Relaxed crystal structures

HfPd4Pt4 (I4/mmm), relaxed in r2SCAN:
{"group": "I4/mmm", "cell": {"a": 8.356, "c": 3.999}, "sites": [["Hf", "2a", 0, 0, 0], ["Pd", "8i", 0.332, 0, 0], ["Pt", "8h", 0.3346, 0.3346, 0]]}

HfPt5 (F-43m), relaxed in r2SCAN:
{"group": "F-43m", "cell": {"a": 7.354}, "sites": [["Hf", "4a", 0, 0, 0], ["Pt", "4c", 0.25, 0.25, 0.25], ["Pt", "16e", 0.6246, 0.6246, 0.6246]]}

HfPt3 (Pm-3m), relaxed in BEEF-vdW:
{"group": "Pm-3m", "cell": {"a": 4.05}, "sites": [["Hf", "1a", 0, 0, 0], ["Pt", "3c", 0, 0.5, 0.5]]}
